Relaxed structures: Im-3m Cs(110) on P63mc AlN(11-20)

3 cells of Cs(110) on 3 of AlN(11-20), with [1-1-1] along [1-100]; the film is strained by +0.7% and −1.2% in the plane and +0.1% along its normal. The learned potential PET-MAD placed the film on the substrate, for up to three pairs of terminations. DFT then relaxed up to 6 Å on each side of the interface, with the rest of the substrate held and the rest of the film rigid, and the same atoms of each slab alone.

The interface (Al72Cs9N72), relaxed in r2SCAN+rVV10:
153
Lattice="0 5.3721 0 -14.9154 0 0 0 0 43.2" pbc="T T F"
N -11.808 0.896 7.558
N -6.837 0.896 7.558
N -1.865 0.896 7.558
N -14.293 4.478 7.559
N -9.321 4.478 7.559
N -4.349 4.478 7.559
Al -10.046 0.734 7.729
Al -5.074 0.734 7.729
Al -0.102 0.734 7.729
Al -12.53 4.64 7.726
Al -7.559 4.64 7.726
Al -2.587 4.64 7.726
Al -12.428 1.804 9.041
Al -7.456 1.804 9.041
Al -2.484 1.804 9.041
Al -9.943 3.568 9.04
Al -4.971 3.568 9.04
Al 0.001 3.568 9.04
N -14.324 1.79 9.079
N -9.353 1.79 9.079
N -4.381 1.79 9.079
N -11.838 3.582 9.077
N -6.867 3.582 9.077
N -1.895 3.582 9.077
N -11.853 0.905 10.634
N -6.881 0.905 10.634
N -1.909 0.905 10.634
N -14.338 4.468 10.634
N -9.366 4.468 10.634
N -4.395 4.468 10.634
Al -9.953 0.891 10.653
Al -4.981 0.891 10.653
Al -0.009 0.891 10.653
Al -12.438 4.482 10.652
Al -7.466 4.482 10.652
Al -2.494 4.482 10.652
N -14.333 1.79 12.187
Al -12.438 1.794 12.189
N -9.361 1.79 12.187
Al -7.466 1.794 12.189
N -4.39 1.79 12.187
Al -2.494 1.794 12.189
N -11.848 3.582 12.186
Al -9.952 3.579 12.188
N -6.876 3.582 12.186
Al -4.98 3.579 12.188
N -1.904 3.582 12.186
Al -0.009 3.579 12.188
N -11.849 0.895 13.735
Al -9.952 0.895 13.735
N -6.878 0.895 13.735
Al -4.98 0.895 13.735
N -1.906 0.895 13.735
Al -0.008 0.895 13.735
N -14.335 4.477 13.735
Al -12.438 4.477 13.735
N -9.364 4.477 13.735
Al -7.466 4.477 13.735
N -4.392 4.477 13.735
Al -2.494 4.477 13.735
N -14.335 1.791 15.286
Al -12.438 1.791 15.286
N -9.364 1.791 15.286
Al -7.466 1.791 15.286
N -4.392 1.791 15.286
Al -2.494 1.791 15.286
N -11.849 3.581 15.286
Al -9.952 3.581 15.286
N -6.878 3.581 15.286
Al -4.98 3.581 15.286
N -1.906 3.581 15.286
Al -0.008 3.581 15.286
N -11.849 0.895 16.837
Al -9.952 0.895 16.837
N -6.878 0.895 16.837
Al -4.98 0.895 16.837
N -1.906 0.895 16.837
Al -0.008 0.895 16.837
N -14.335 4.477 16.837
Al -12.438 4.477 16.837
N -9.364 4.477 16.837
Al -7.466 4.477 16.837
N -4.392 4.477 16.837
Al -2.494 4.477 16.837
N -14.335 1.791 18.387
Al -12.438 1.791 18.387
N -9.364 1.791 18.387
Al -7.466 1.791 18.387
N -4.392 1.791 18.387
Al -2.494 1.791 18.387
N -11.849 3.581 18.387
Al -9.952 3.581 18.387
N -6.878 3.581 18.387
Al -4.98 3.581 18.387
N -1.906 3.581 18.387
Al -0.008 3.581 18.387
N -11.847 0.897 19.943
Al -9.95 0.895 19.942
N -6.874 0.897 19.94
Al -4.977 0.896 19.943
N -1.904 0.898 19.943
Al -0.007 0.894 19.942
N -14.331 4.476 19.936
Al -12.433 4.477 19.944
N -9.359 4.477 19.936
Al -7.461 4.478 19.943
N -4.388 4.477 19.937
Al -2.49 4.478 19.944
N -14.335 1.777 21.5
Al -12.433 1.794 21.493
N -9.361 1.777 21.5
Al -7.46 1.795 21.488
N -4.39 1.781 21.499
Al -2.489 1.795 21.494
N -11.845 3.589 21.496
Al -9.948 3.571 21.469
N -6.874 3.59 21.495
Al -4.976 3.575 21.473
N -1.902 3.591 21.497
Al -0.005 3.571 21.468
N -14.31 4.464 23.038
N -9.34 4.466 23.039
N -4.369 4.473 23.04
Al -14.913 0.868 23.081
N -11.834 0.895 23.058
Al -9.94 0.87 23.081
N -6.862 0.897 23.054
Al -4.965 0.879 23.084
N -1.893 0.898 23.059
Al -12.417 4.483 23.091
Al -7.445 4.486 23.088
Al -2.474 4.486 23.093
Al -10.036 3.395 24.372
Al -5.062 3.412 24.383
Al -0.095 3.387 24.362
Al -12.497 1.898 24.505
Al -7.525 1.911 24.482
Al -2.552 1.901 24.512
N -14.301 1.755 24.603
N -9.324 1.76 24.603
N -4.36 1.771 24.606
N -11.799 3.576 24.588
N -6.829 3.582 24.587
N -1.854 3.58 24.588
Cs -0.122 0.342 27.309
Cs -10.037 0.467 27.325
Cs -5.018 0.61 27.385
Cs -12.625 1.328 31.735
Cs -2.682 3.118 31.735
Cs -7.653 4.909 31.735
Cs -5.166 1.326 36.09
Cs -10.138 3.117 36.09
Cs -0.194 4.908 36.09

The strained slab of Im-3m Cs(110) alone (Cs9), relaxed in r2SCAN+rVV10:
9
Lattice="0 5.3721 0 -14.9154 0 0 0 0 22.4" pbc="T T F"
Cs -6.047 1.397 6.834
Cs -11.024 3.14 6.831
Cs -1.074 4.972 6.84
Cs -13.486 1.305 11.215
Cs -3.543 3.096 11.215
Cs -8.514 4.886 11.215
Cs -6.027 1.304 15.569
Cs -10.999 3.094 15.569
Cs -1.055 4.885 15.569
